Relaxed structures: Im-3m W(110) on Pbam Ru5Si3(010)

9 cells of W(110) on 3 of Ru5Si3(010), with [1-13] along [100]; the film is strained by +1.6% and −2.3% in the plane and +0.5% along its normal. The learned potential PET-MAD placed the film on the substrate, for up to three pairs of terminations. DFT then relaxed up to 6 Å on each side of the interface, with the rest of the substrate held and the rest of the film rigid, and the same atoms of each slab alone.

The interface (Ru45Si27W54), relaxed in r2SCAN+rVV10:
126
Lattice="0 5.2316 0 -12.0485 0 0 0 0 40.32" pbc="T T F"
Si -8.032 5.194 6.985
Si -4.016 5.194 6.985
Si 0.001 5.194 6.985
Ru -12.047 2.482 7.069
Ru -8.03 2.482 7.069
Ru -4.014 2.482 7.069
Ru -10.039 4.418 7.911
Ru -6.022 4.418 7.911
Ru -2.006 4.418 7.911
Si -10.038 2.003 8.326
Si -6.022 2.003 8.326
Si -2.006 2.003 8.326
Ru -8.032 0.781 9.207
Ru -4.016 0.781 9.207
Ru 0 0.781 9.207
Ru -8.034 3.409 9.612
Ru -4.017 3.409 9.612
Ru -0.001 3.409 9.612
Si -10.04 4.576 10.397
Si -6.023 4.576 10.397
Si -2.007 4.576 10.397
Ru -10.04 1.747 10.759
Ru -6.024 1.747 10.759
Ru -2.008 1.747 10.759
Si -8.032 2.618 11.831
Si -4.016 2.618 11.831
Si 0 2.618 11.831
Ru -8.034 5.219 11.819
Ru -4.017 5.219 11.819
Ru -0.001 5.219 11.819
Ru -10.04 3.482 12.879
Ru -6.024 3.482 12.879
Ru -2.008 3.482 12.879
Si -10.04 0.68 13.144
Si -6.024 0.68 13.144
Si -2.008 0.68 13.144
Ru -8.032 1.791 14.029
Ru -4.016 1.791 14.029
Ru 0 1.791 14.029
Ru -8.032 4.407 14.478
Ru -4.016 4.407 14.478
Ru 0 4.407 14.478
Si -10.038 3.204 15.262
Si -6.037 3.25 15.296
Si -1.998 3.266 15.308
Ru -1.998 0.823 15.64
Ru -10.027 0.751 15.656
Ru -6.043 0.799 15.656
Ru -8.057 2.596 16.649
Ru -4.028 2.646 16.631
Ru -12.008 2.597 16.676
Si -4.043 5.132 16.702
Si -11.991 5.187 16.76
Si -8.059 5.194 16.81
Si -10.046 1.766 17.818
Si -6.043 1.885 17.817
Si -1.975 1.915 17.805
Ru -1.959 4.33 17.764
Ru -10.019 4.242 17.922
Ru -6.095 4.305 17.875
Ru -4.017 0.952 18.797
Ru -0.082 0.838 19.014
Ru -7.931 1.034 19.082
Ru -3.935 3.633 19.367
Ru -0.124 3.426 19.803
Ru -8.008 3.777 20.019
Si -10.283 4.763 20.139
Si -5.798 5.151 20.089
Ru -10.007 1.937 20.247
Si -2.056 4.819 20.206
Ru -2.178 1.998 20.318
Ru -5.922 2.392 20.264
W -11.92 0.45 22.089
W -3.917 3.795 22.116
W -7.945 2.134 22.208
W -10.659 2.868 22.347
W -1.248 3.369 22.347
W -6.583 4.376 22.346
W -9.211 5.096 22.313
W -2.554 0.889 22.428
W -5.217 1.399 22.371
W -7.261 0.653 24.545
W -9.943 1.283 24.509
W -0.557 1.84 24.522
W -5.905 2.953 24.526
W -8.59 3.571 24.535
W -11.27 4.205 24.546
W -4.572 0.039 24.581
W -3.239 2.403 24.553
W -1.893 4.724 24.564
W -11.934 0.377 26.771
W -2.563 0.953 26.795
W -5.248 1.525 26.792
W -7.923 2.114 26.77
W -10.6 2.704 26.777
W -1.223 3.278 26.785
W -3.91 3.854 26.781
W -6.59 4.433 26.788
W -9.262 5.028 26.788
W -4.575 0.079 29.027
W -7.252 0.661 29.027
W -9.93 1.242 29.027
W -0.558 1.823 29.027
W -3.236 2.404 29.027
W -5.913 2.986 29.027
W -8.591 3.567 29.027
W -11.268 4.148 29.027
W -1.897 4.729 29.027
W -11.936 0.368 31.263
W -2.565 0.949 31.263
W -5.242 1.531 31.263
W -7.92 2.112 31.263
W -10.597 2.693 31.263
W -1.226 3.274 31.263
W -3.904 3.856 31.263
W -6.581 4.437 31.263
W -9.259 5.018 31.263
W -4.574 0.076 33.423
W -7.251 0.657 33.423
W -9.929 1.239 33.423
W -0.558 1.82 33.423
W -3.235 2.401 33.423
W -5.913 2.983 33.423
W -8.59 3.564 33.423
W -11.268 4.145 33.423
W -1.896 4.726 33.423

The strained slab of Im-3m W(110) alone (W54), relaxed in r2SCAN+rVV10:
54
Lattice="0 5.2316 0 -12.0485 0 0 0 0 25.6" pbc="T T F"
W -11.94 0.201 7.252
W -2.569 0.782 7.252
W -5.247 1.363 7.252
W -7.924 1.945 7.252
W -10.602 2.526 7.252
W -1.23 3.107 7.252
W -3.908 3.688 7.252
W -6.585 4.27 7.252
W -9.263 4.851 7.252
W -7.256 0.492 9.426
W -9.933 1.074 9.426
W -0.562 1.655 9.426
W -3.24 2.236 9.426
W -5.917 2.817 9.426
W -8.594 3.399 9.426
W -11.272 3.98 9.426
W -1.901 4.561 9.426
W -4.578 5.143 9.426
W -11.942 0.202 11.68
W -2.57 0.784 11.68
W -5.248 1.365 11.68
W -7.925 1.946 11.68
W -10.603 2.527 11.68
W -1.232 3.109 11.68
W -3.909 3.69 11.68
W -6.587 4.271 11.68
W -9.264 4.853 11.68
W -7.256 0.493 13.923
W -9.934 1.075 13.923
W -0.563 1.656 13.923
W -3.24 2.237 13.923
W -5.918 2.818 13.923
W -8.595 3.4 13.923
W -11.273 3.981 13.923
W -1.901 4.562 13.923
W -4.579 5.144 13.923
W -11.94 0.201 16.159
W -2.569 0.782 16.159
W -5.247 1.363 16.159
W -7.924 1.945 16.159
W -10.602 2.526 16.159
W -1.23 3.107 16.159
W -3.908 3.689 16.159
W -6.585 4.27 16.159
W -9.263 4.851 16.159
W -7.256 0.49 18.319
W -9.933 1.072 18.319
W -0.562 1.653 18.319
W -3.239 2.234 18.319
W -5.917 2.816 18.319
W -8.594 3.397 18.319
W -11.272 3.978 18.319
W -1.901 4.559 18.319
W -4.578 5.141 18.319

The interface (Ru45Si27W54), relaxed in r2SCAN+rVV10:
126
Lattice="0 5.2316 0 -12.0485 0 0 0 0 40.32" pbc="T T F"
Ru -10.039 4.869 7.01
Ru -6.023 4.869 7.01
Ru -2.007 4.869 7.01
Si -10.042 2.356 7.096
Si -6.026 2.356 7.096
Si -2.009 2.356 7.096
Ru -12.045 0.761 7.78
Ru -8.029 0.761 7.78
Ru -4.013 0.761 7.78
Ru -8.034 3.302 8.193
Ru -4.018 3.302 8.193
Ru -0.002 3.302 8.193
Si -10.039 4.409 9.277
Si -6.023 4.409 9.277
Si -2.007 4.409 9.277
Ru -10.04 1.724 9.45
Ru -6.024 1.724 9.45
Ru -2.008 1.724 9.45
Ru -8.032 5.2 10.394
Ru -4.016 5.2 10.394
Ru 0 5.2 10.394
Si -8.032 2.628 10.475
Si -4.016 2.628 10.475
Si 0.001 2.628 10.475
Ru -10.04 3.492 11.57
Ru -6.024 3.492 11.57
Ru -2.007 3.492 11.57
Si -10.04 0.68 11.795
Si -6.024 0.68 11.795
Si -2.008 0.68 11.795
Ru -8.032 1.791 12.681
Ru -4.016 1.791 12.681
Ru 0 1.791 12.681
Ru -8.032 4.407 13.13
Ru -4.016 4.407 13.13
Ru 0 4.407 13.13
Si -10.04 3.296 14.015
Si -6.024 3.296 14.015
Si -2.008 3.296 14.015
Ru -10.04 0.866 14.28
Ru -6.024 0.866 14.28
Ru -2.008 0.866 14.28
Si -8.024 0.044 15.347
Si -4.039 0 15.336
Ru -8.026 2.592 15.322
Ru -4.017 2.641 15.323
Ru 0.001 2.63 15.331
Si -12.044 5.215 15.32
Ru -10.001 4.358 16.384
Ru -6.062 4.362 16.429
Ru -2.022 4.393 16.404
Si -1.987 1.941 16.606
Si -10.003 1.954 16.785
Si -6.075 1.984 16.776
Ru -11.971 0.789 17.517
Ru -4.095 0.889 17.534
Ru -7.998 0.751 17.655
Ru -8.123 3.315 17.974
Ru -11.99 3.398 18.02
Ru -4.057 3.487 18.02
Si -2.027 4.549 18.755
Si -5.908 4.821 18.8
Si -10.072 4.535 18.864
Ru -1.945 1.735 19.05
Ru -10.166 1.604 19.469
Ru -5.944 1.933 19.641
Si -8.169 2.337 20.102
Ru -3.881 0.254 20.159
Si -0.098 2.639 20.24
Si -3.674 2.86 20.164
Ru -7.873 4.881 20.155
Ru -0.204 5.203 20.163
W -1.921 1.64 22.02
W -9.929 3.504 22.028
W -5.948 5.22 22.137
W -8.652 0.688 22.257
W -11.27 1.197 22.255
W -4.62 2.213 22.289
W -7.219 2.946 22.273
W -0.561 3.996 22.343
W -3.242 4.492 22.291
W -7.954 4.367 24.441
W -10.607 4.923 24.438
W -1.247 0.255 24.459
W -3.91 0.807 24.456
W -6.6 1.417 24.466
W -9.278 2.051 24.452
W -11.95 2.578 24.457
W -2.583 3.118 24.482
W -5.269 3.744 24.477
W -8.611 0.556 26.699
W -11.283 1.131 26.697
W -1.913 1.707 26.693
W -4.594 2.287 26.708
W -7.274 2.878 26.704
W -9.947 3.461 26.687
W -0.573 4.037 26.705
W -3.251 4.608 26.707
W -5.933 5.199 26.69
W -1.246 0.257 28.944
W -3.923 0.838 28.944
W -6.601 1.419 28.944
W -9.278 2.001 28.944
W -11.956 2.582 28.944
W -2.584 3.163 28.944
W -5.262 3.744 28.944
W -7.939 4.326 28.944
W -10.617 4.907 28.944
W -8.607 0.546 31.179
W -11.285 1.127 31.179
W -1.913 1.708 31.179
W -4.591 2.289 31.179
W -7.268 2.871 31.179
W -9.946 3.452 31.179
W -0.575 4.033 31.179
W -3.252 4.615 31.179
W -5.93 5.196 31.179
W -1.245 0.254 33.339
W -3.922 0.835 33.339
W -6.6 1.416 33.339
W -9.277 1.998 33.339
W -11.955 2.579 33.339
W -2.584 3.16 33.339
W -5.261 3.741 33.339
W -7.939 4.323 33.339
W -10.616 4.904 33.339

The interface (Ru45Si27W54), relaxed in r2SCAN+rVV10:
126
Lattice="0 5.2316 0 -12.0485 0 0 0 0 40.32" pbc="T T F"
Ru -8.035 0.756 6.991
Ru -4.019 0.756 6.991
Ru -0.003 0.756 6.991
Ru -8.035 3.445 7.189
Ru -4.019 3.445 7.189
Ru -0.002 3.445 7.189
Ru -10.041 1.643 8.129
Ru -6.025 1.643 8.129
Ru -2.009 1.643 8.129
Si -10.042 4.412 8.052
Si -6.026 4.412 8.052
Si -2.01 4.412 8.052
Ru -8.032 0.028 9.434
Ru -4.016 0.028 9.434
Ru 0 0.028 9.434
Si -8.033 2.653 9.387
Si -4.017 2.653 9.387
Si -0.001 2.653 9.387
Ru -10.04 3.442 10.392
Ru -6.024 3.442 10.392
Ru -2.008 3.442 10.392
Si -10.041 0.65 10.754
Si -6.024 0.65 10.754
Si -2.008 0.65 10.754
Ru -8.033 1.802 11.594
Ru -4.017 1.802 11.594
Ru -0.001 1.802 11.594
Ru -8.032 4.407 12.052
Ru -4.016 4.407 12.052
Ru 0 4.407 12.052
Si -10.04 3.296 12.938
Si -6.024 3.296 12.938
Si -2.008 3.296 12.938
Ru -10.04 0.866 13.202
Ru -6.024 0.866 13.202
Ru -2.008 0.866 13.202
Si -8.032 0 14.271
Si -4.016 0 14.271
Si 0 0 14.271
Ru -8.032 2.616 14.271
Ru -4.016 2.616 14.271
Ru 0 2.616 14.271
Ru -10.058 4.353 15.314
Ru -6.015 4.356 15.312
Ru -1.998 4.367 15.35
Si -10.043 1.928 15.541
Si -6.02 1.92 15.538
Si -2.002 1.929 15.542
Ru -12.02 0.849 16.504
Ru -8.049 0.847 16.455
Ru -4.017 0.837 16.49
Ru -8.046 3.465 16.877
Ru -3.975 3.452 17.012
Ru -0.011 3.489 17.107
Si -6.002 4.606 17.671
Si -10.052 4.71 17.695
Si -2.002 4.595 17.817
Ru -1.991 1.729 18.036
Ru -6.027 1.812 18.021
Ru -10.042 1.878 18.067
Ru -7.945 0.02 19.046
Si -8.02 2.657 19.088
Si -4.061 2.518 19.249
Ru -4.152 0.028 19.288
Si -11.96 2.6 19.398
Ru -11.983 0.196 19.537
Si -2.164 0.71 20.148
Si -9.715 1.096 20.203
Ru -2.001 3.411 20.158
Ru -6.114 3.5 20.208
Ru -9.922 3.749 20.164
Si -6.128 0.962 20.28
W -3.932 1.922 22.023
W -7.956 0.018 22.084
W -11.98 3.596 22.173
W -10.663 0.593 22.34
W -1.204 1.337 22.277
W -9.287 2.874 22.321
W -2.636 4.326 22.33
W -5.254 4.83 22.315
W -6.626 2.383 22.373
W -3.267 0.441 24.505
W -5.946 0.963 24.499
W -8.629 1.502 24.528
W -11.318 2.137 24.507
W -1.951 2.753 24.477
W -4.61 3.304 24.477
W -7.292 3.869 24.501
W -9.957 4.424 24.494
W -0.596 5.043 24.505
W -7.959 0.093 26.736
W -1.269 1.27 26.742
W -3.945 1.849 26.73
W -6.619 2.425 26.746
W -9.3 2.997 26.748
W -11.978 3.588 26.732
W -2.608 4.175 26.738
W -5.28 4.751 26.738
W -10.641 0.674 26.75
W -3.275 0.389 28.985
W -5.953 0.97 28.985
W -8.63 1.552 28.985
W -11.308 2.133 28.985
W -1.937 2.714 28.985
W -4.614 3.295 28.985
W -7.291 3.877 28.985
W -9.969 4.458 28.985
W -0.598 5.039 28.985
W -7.959 0.096 31.22
W -10.637 0.678 31.22
W -1.266 1.259 31.22
W -3.943 1.84 31.22
W -6.62 2.422 31.22
W -9.298 3.003 31.22
W -11.975 3.584 31.22
W -2.604 4.165 31.22
W -5.282 4.747 31.22
W -3.275 0.386 33.38
W -5.952 0.967 33.38
W -8.629 1.548 33.38
W -11.307 2.13 33.38
W -1.936 2.711 33.38
W -4.613 3.292 33.38
W -7.291 3.874 33.38
W -9.968 4.455 33.38
W -0.597 5.036 33.38
